Relaxed structures from a DFT study of C on Si's site near the interface of SiO2 on 4H-SiC(1-100)

They can include metastable forms and reference structures, such as a clean host or a free molecule. Learned potentials proposed many of the starting structures, and made any amorphous part.

A periodic cell (C161H8O138Si223, charge -2), relaxed in HSE06:
530
Lattice="12.3112 10.0772 0 -12.3112 10.0772 0 -0.1149 0.7693 25.09" pbc="T T T"
Si -4.682 5.174 0.207
Si 4.532 5.281 0.19
C -4.54 7.078 0.219
C 7.77 7.073 0.207
C -7.694 7.195 0.164
C 4.607 7.194 0.177
H -9.261 10.03 0.184
H 3.035 10.025 0.186
Si -4.682 15.245 0.199
Si 4.532 15.358 0.185
C 1.499 17.262 0.248
Si 1.485 5.294 0.334
C 1.494 7.184 0.26
Si 1.484 15.372 0.329
Si -1.557 5.149 0.374
C -1.563 7.04 0.388
Si -1.558 15.221 0.372
C -1.562 17.112 0.381
Si 3.034 2.787 1.132
C -3.154 4.544 1.143
Si -9.245 7.763 1.141
Si -6.139 7.773 1.071
Si 6.171 7.771 1.067
Si 6.101 12.769 1.148
Si 3.031 12.863 1.13
C -3.156 14.618 1.141
C -6.232 14.655 1.062
C 6.079 14.655 1.062
Si -0.009 2.649 1.171
Si -3.121 2.698 1.239
C -0.005 4.537 1.189
C 3.041 4.679 1.197
Si -3.091 7.759 1.222
Si -0.025 7.76 1.206
Si 3.06 7.762 1.152
Si 9.22 7.757 1.209
C -9.258 9.631 1.207
C -0.071 9.638 1.214
C 3.047 9.63 1.21
C -6.136 9.656 1.178
C -3.113 9.654 1.202
C 6.173 9.655 1.17
C 9.198 9.654 1.191
Si -0.011 12.726 1.175
Si -6.208 12.77 1.155
Si -3.121 12.774 1.245
C -0.004 14.612 1.186
C 3.04 14.756 1.192
Si -0.023 17.837 1.194
C -0.068 19.716 1.204
C 1.537 2.088 2.036
Si -7.712 10.281 2.038
Si 4.597 10.28 2.032
C -7.755 12.18 2.013
C 1.535 12.164 2.039
C 4.554 12.18 2.007
C -1.561 2.082 2.076
Si -10.802 10.272 2.051
Si -4.641 10.268 2.11
Si -1.582 10.264 2.116
Si 1.506 10.271 2.059
Si 7.67 10.268 2.099
Si 10.73 10.264 2.105
C -4.673 12.163 2.08
C -1.563 12.157 2.084
C 7.638 12.164 2.071
Si -6.197 5.217 2.886
Si -3.126 5.212 2.93
Si 6.116 5.218 2.885
C -6.156 7.116 2.863
C 3.058 7.138 2.931
C 6.154 7.116 2.857
Si -3.126 15.29 2.926
C -0.016 17.178 2.945
C 3.063 17.215 2.922
Si -0.021 5.2 2.963
Si 3.052 5.251 2.963
C -3.097 7.108 2.965
C -0.019 7.101 2.959
Si -0.023 15.278 2.958
Si 3.05 15.328 2.958
C -3.098 17.185 2.952
Si -1.564 2.703 3.839
Si 1.52 2.706 3.822
C -4.664 4.595 3.806
C -1.578 4.591 3.822
C 1.519 4.596 3.849
C 4.592 4.6 3.812
Si -4.643 7.735 3.826
Si 1.52 7.746 3.841
Si 7.668 7.736 3.815
Si -7.702 7.752 3.793
Si 4.61 7.752 3.793
C -10.802 9.635 3.821
C -7.709 9.64 3.812
C 1.505 9.634 3.832
C 4.598 9.64 3.805
C 7.673 9.624 3.845
Si -7.734 12.787 3.808
Si -4.654 12.783 3.84
Si -1.565 12.781 3.845
Si 1.518 12.783 3.824
Si 4.574 12.786 3.802
Si 7.655 12.783 3.833
C -4.662 14.67 3.805
C -1.579 14.666 3.817
C 1.517 14.673 3.846
C 4.589 14.678 3.809
Si -1.556 17.809 3.838
Si 1.521 17.824 3.829
Si -1.557 7.731 3.853
C -4.638 9.622 3.859
C -1.57 9.619 3.866
C 10.743 9.621 3.851
Si -0.023 0.183 4.722
C -0.022 2.082 4.704
Si -9.258 10.26 4.706
Si -6.183 10.264 4.72
Si -3.103 10.258 4.746
Si -0.025 10.261 4.734
Si 3.054 10.259 4.707
Si 6.127 10.262 4.709
Si 9.209 10.26 4.732
C -9.261 12.157 4.702
C -6.194 12.157 4.696
C -3.106 12.153 4.72
C -0.025 12.157 4.713
C 3.048 12.156 4.7
C 6.114 12.157 4.684
C 9.205 12.158 4.708
Si -4.65 5.224 5.593
Si -1.57 5.224 5.605
Si 1.513 5.225 5.627
Si 4.597 5.228 5.593
C -7.709 7.123 5.575
C -4.641 7.117 5.597
C -1.56 7.114 5.619
C 1.518 7.119 5.618
C 4.603 7.123 5.572
C 7.67 7.117 5.577
Si -4.647 15.304 5.59
Si -1.572 15.303 5.598
Si 1.507 15.304 5.623
Si 4.59 15.303 5.59
C -1.558 17.192 5.595
C 1.519 17.197 5.6
Si -0.032 2.705 6.482
C -3.104 4.595 6.479
C -0.037 4.595 6.497
C 3.059 4.594 6.498
Si -6.176 7.743 6.482
Si -3.101 7.741 6.501
Si -0.025 7.739 6.514
Si 3.07 7.738 6.494
Si 6.142 7.743 6.48
C -9.261 9.628 6.479
C -6.177 9.63 6.486
C -3.095 9.63 6.51
C -0.027 9.628 6.503
C 3.051 9.628 6.48
C 6.132 9.632 6.467
C 9.217 9.634 6.487
Si -9.266 12.781 6.476
Si -6.183 12.783 6.467
Si -3.099 12.783 6.495
Si -0.034 12.785 6.488
Si 3.045 12.78 6.474
Si 6.126 12.779 6.456
Si 9.211 12.781 6.486
C -6.184 14.668 6.467
C -3.104 14.664 6.472
C -0.043 14.671 6.494
C 3.054 14.671 6.495
C 6.12 14.668 6.463
Si -3.099 17.82 6.475
Si -0.028 17.817 6.501
Si 3.059 17.816 6.487
C -0.024 19.707 6.482
C -7.72 12.152 7.325
C 4.59 12.151 7.319
C 7.664 12.159 7.331
C -1.558 2.09 7.374
C 1.499 2.077 7.351
Si -10.806 10.258 7.375
Si -7.721 10.257 7.36
Si -4.638 10.265 7.379
Si -1.557 10.267 7.403
Si 1.512 10.258 7.38
Si 4.597 10.254 7.356
Si 7.671 10.266 7.358
Si 10.757 10.269 7.383
C -4.644 12.159 7.356
C -1.559 12.165 7.397
C 1.498 12.153 7.353
C -6.167 7.11 8.246
C 6.165 7.121 8.233
Si -6.174 15.317 8.24
Si 6.124 15.292 8.237
C -3.094 17.19 8.213
Si -3.101 5.217 8.266
Si -0.048 5.216 8.286
Si 3.064 5.221 8.289
C -3.098 7.114 8.271
C -0.032 7.112 8.293
C 3.077 7.114 8.278
Si -3.099 15.315 8.251
Si -0.058 15.318 8.281
Si 3.051 15.297 8.286
C -0.043 17.199 8.261
C 3.06 17.191 8.269
Si 1.485 2.689 9.125
C -4.654 4.58 9.088
C 1.494 4.581 9.146
Si -7.693 7.724 9.145
Si 4.66 7.725 9.15
C -10.806 9.624 9.147
C -7.712 9.611 9.122
C -4.628 9.629 9.144
C 4.599 9.609 9.115
C 7.662 9.648 9.1
C 10.787 9.653 9.13
Si -7.714 12.783 9.08
Si -4.642 12.803 9.127
Si 1.487 12.774 9.124
Si 4.598 12.773 9.075
Si 7.676 12.755 9.114
C -4.643 14.687 9.103
C 1.483 14.661 9.14
Si 1.491 17.814 9.141
Si -1.57 2.683 9.179
C -1.581 4.589 9.203
C 4.618 4.592 9.163
Si -4.636 7.741 9.154
Si -1.577 7.74 9.188
Si 1.526 7.734 9.159
Si 7.745 7.782 9.158
C -1.552 9.632 9.176
C 1.504 9.623 9.155
Si -1.559 12.806 9.188
C -1.589 14.694 9.211
C 4.608 14.664 9.163
Si -1.632 17.858 9.177
C -9.256 12.117 9.901
C 3.053 12.116 9.898
C 6.109 12.134 9.939
Si 9.221 10.136 10.039
Si -9.256 10.218 10.005
Si 3.071 10.217 10.004
Si 6.14 10.248 9.983
Si -6.181 10.265 9.99
Si -3.092 10.276 10.043
C -6.196 12.148 9.951
C 9.196 12.103 9.982
C -3.113 12.159 10.016
C -0.013 2.087 10.095
Si -0.019 10.268 10.082
C -0.015 12.173 10.1
Si -0.03 20.336 10.072
Si -4.66 5.211 10.838
Si 1.487 5.219 10.917
C -7.658 7.102 10.93
C -4.634 7.119 10.934
C 1.541 7.113 10.934
C 4.743 7.11 10.937
C 7.847 7.214 10.922
Si 1.462 15.313 10.908
Si -4.61 15.38 10.853
C 1.471 17.197 10.915
C -1.721 17.3 10.945
Si -1.594 5.232 11.012
Si 4.675 5.224 10.977
C -1.596 7.135 10.99
Si 4.649 15.28 10.98
Si -1.639 15.402 11.023
C 9.217 8.034 11.062
Si -9.279 12.766 11.6
Si 3.039 12.767 11.595
C 3.044 4.579 11.73
C 6.154 9.661 11.742
Si 6.084 12.711 11.697
Si 9.207 12.71 11.738
Si -6.23 12.772 11.701
C 3.024 14.656 11.726
C -3.187 4.529 11.764
Si -0.018 7.748 11.803
Si 3.163 7.685 11.765
Si -6.144 7.797 11.826
C 9.224 9.472 11.789
C -9.246 9.558 11.787
C 3.088 9.558 11.785
C -6.173 9.673 11.753
C -3.089 9.69 11.829
Si -3.099 12.779 11.786
C -6.078 14.646 11.839
C 6.215 14.595 11.846
C -3.184 14.65 11.797
Si -0.124 17.835 11.787
Si 3.074 17.761 11.76
Si -0.035 2.706 11.919
C -0.05 4.619 11.925
Si -3.137 7.81 11.865
Si 6.318 7.796 11.864
C -0.014 9.615 11.876
Si -0.02 12.845 11.912
C -0.069 14.745 11.911
C -0.029 19.686 11.864
C 1.611 2.029 12.643
Si -7.726 10.276 12.633
Si 4.622 10.256 12.638
C 1.612 12.125 12.634
C 7.626 12.129 12.585
C -7.791 12.168 12.57
C -4.702 12.205 12.626
C 4.519 12.154 12.573
C -1.61 1.998 12.662
Si -10.767 10.195 12.683
Si 1.581 10.216 12.672
Si 7.694 10.222 12.66
Si -4.663 10.338 12.658
C -1.574 12.161 12.7
Si 10.706 10.17 12.769
Si -1.546 10.292 12.774
O -3.602 4.908 13.121
O -3.602 15.023 13.143
O 3.296 6.913 13.222
O 3.257 16.99 13.213
O -0.079 7.083 13.302
O -0.067 17.188 13.292
Si 2.991 5.327 13.431
Si 2.963 15.399 13.429
O -5.931 7.502 13.457
O 6.513 7.497 13.466
O -3.345 7.559 13.496
Si 7.178 14.462 13.498
Si -5.143 14.555 13.51
Si 0.079 5.487 13.602
Si 0.053 15.602 13.604
H -1.708 2.362 13.694
H -1.642 12.551 13.725
O 7.357 12.851 13.836
O 2.123 2.506 13.924
O 2.124 12.59 13.917
O -5.002 12.927 13.853
H -7.686 9.83 14.04
H 4.641 9.813 14.045
Si -8.55 12.848 14.102
Si 3.763 12.848 14.098
O -3.142 17.602 14.106
O 1.563 5.242 14.173
O -10.612 9.677 14.213
O -4.7 9.726 14.172
O 1.729 9.716 14.209
O 7.593 9.733 14.193
O 1.54 15.309 14.17
O 3.988 4.391 14.313
Si -4.657 8.101 14.318
O 3.985 14.475 14.303
O -1.495 9.83 14.351
O 10.853 9.878 14.378
Si 7.784 8.086 14.451
O -5.656 5.06 14.839
O -0.917 5.078 14.808
O -0.922 15.167 14.814
O -5.717 15.167 14.853
O -8.108 12.162 15.471
O 4.184 12.169 15.477
Si 1.763 9.016 15.658
Si 1.689 19.046 15.661
O 2.782 7.752 15.758
O 2.728 17.787 15.758
O -4.65 7.835 15.916
Si -1.127 9.44 15.879
Si -1.203 19.471 15.895
O 0.235 8.558 15.965
O 0.169 18.575 15.975
O 7.416 7.985 16.079
Si 6.097 15.235 16.345
Si -0.98 4.662 16.366
O -7.252 6.408 16.395
Si -0.991 14.808 16.379
Si -6.212 15.241 16.375
O -1.287 3.079 16.454
O 5.036 6.385 16.475
O -1.324 13.223 16.487
O -2.349 8.703 16.607
O 9.864 8.778 16.694
O -10.069 10.071 16.736
O 2.282 10.118 16.74
Si -8.348 7.511 16.797
Si 3.987 7.535 16.836
O -0.816 10.739 16.767
O 11.523 10.671 16.811
Si -8.114 12.914 16.902
Si 4.187 12.927 16.903
O -7.716 9.015 17.04
O -6.831 13.864 16.978
O 5.474 13.874 16.954
O 2.946 3.843 17.091
O 0.438 4.915 17.149
O -2.201 5.424 17.084
O 4.614 9.035 17.098
O 2.946 13.944 17.098
O 0.444 15.032 17.147
O -2.172 15.582 17.142
O -4.913 5.299 17.248
Si -3.8 8.364 17.226
O -4.883 15.354 17.235
Si 8.4 8.417 17.284
Si -0.614 2.01 17.466
Si -0.632 12.144 17.464
O 0.932 2.413 17.724
Si -8.747 10.137 17.674
Si 3.589 10.165 17.708
O 0.917 12.526 17.709
Si 1.528 3.913 17.836
Si 1.522 14.024 17.832
O -8.151 11.63 17.898
O 4.174 11.663 17.92
Si -3.532 5.537 17.995
O -4.527 9.644 17.967
Si -3.533 15.664 18.011
O 7.713 9.7 18.074
O 3.26 7.131 18.238
O 3.292 17.161 18.216
O -3.629 7.148 18.32
O -3.692 17.255 18.373
O -1.272 2.154 18.933
O -1.28 12.213 18.935
O -3.466 4.388 19.155
O -9.115 9.587 19.157
O 3.184 9.629 19.186
O -3.458 14.479 19.151
O 1.815 4.332 19.371
O 1.805 14.419 19.374
Si -8.964 8.017 19.538
Si -4.298 10.222 19.498
Si 3.342 8.057 19.562
O -2.731 9.803 19.649
Si 7.993 10.246 19.581
O 9.569 9.851 19.691
O -4.427 11.882 19.777
O 7.858 11.906 19.858
O -7.494 7.788 20.158
O 4.817 7.828 20.169
Si -3.768 13.358 20.303
Si 8.547 13.362 20.336
O -0.609 8.197 20.375
O -0.603 18.284 20.362
Si -1.031 2.193 20.529
O 2.092 7.662 20.483
O -5.308 9.34 20.47
Si -1.043 12.266 20.531
O 2.09 17.704 20.45
O 7.011 9.356 20.577
Si -1.643 9.402 20.768
Si -1.634 19.489 20.77
Si 1.215 4.361 20.867
Si 1.201 14.44 20.869
O 0.196 3.117 21.017
O 0.415 5.769 21.046
O 0.183 13.192 21.015
O -2.399 2.844 21.092
Si 0.625 7.377 21.079
Si -6.205 8.094 21.072
Si 6.103 8.09 21.106
O -0.795 10.755 21.068
O 11.536 10.761 21.07
O -2.419 12.905 21.084
O 0.397 15.845 21.051
Si 0.622 17.452 21.063
O -5.373 6.71 21.258
O 6.918 6.691 21.262
O -4.545 14.272 21.439
O 7.783 14.294 21.459
O 2.435 4.167 21.952
O -2.627 8.992 21.973
O 9.707 8.979 21.977
O 2.424 14.241 21.95
Si -4.513 5.679 22.181
Si -4.522 15.735 22.17
O -3.071 6.448 22.372
O -3.08 16.51 22.356
O -6.822 8.371 22.533
O 0.632 7.902 22.594
O 5.471 8.321 22.569
O 0.647 17.987 22.575
Si -2.931 7.907 23.095
O -9.368 8.987 23.139
Si -2.929 17.966 23.084
O 2.932 8.987 23.151
Si 2.742 4.52 23.503
Si 2.737 14.596 23.5
Si -7.831 8.942 23.631
Si 4.468 8.934 23.645
O -5.001 5.495 23.728
Si 1.405 8.796 23.672
O -11.543 10.307 23.701
O 0.76 10.304 23.708
O -4.996 15.551 23.724
Si 1.413 18.876 23.66
O 4.09 5.429 23.768
O -7.338 10.504 23.762
O 4.974 10.494 23.753
O 4.088 15.503 23.764
O 1.458 5.428 23.924
O -4.303 8.247 23.937
O 8.011 8.239 23.925
O -1.818 10.949 23.92
O -4.66 10.98 23.886
O 7.651 10.982 23.879
O 10.497 10.951 23.913
O 1.455 15.506 23.919
H -1.624 15.578 24.05
H -1.619 5.509 24.051
O -1.658 8.125 24.076
O -1.654 18.181 24.066
Si -0.325 1.04 24.582
O 2.862 3.273 24.573
Si -0.33 11.115 24.591
Si -6.133 11.199 24.58
Si 6.177 11.196 24.572
Si -3.239 11.286 24.631
Si 9.074 11.287 24.621
O 2.855 13.349 24.571
O -0.088 2.656 24.781
O -0.092 12.73 24.786
O -6.345 12.805 24.766
O 5.962 12.803 24.759
O -3.228 12.905 24.835
O 9.085 12.907 24.827
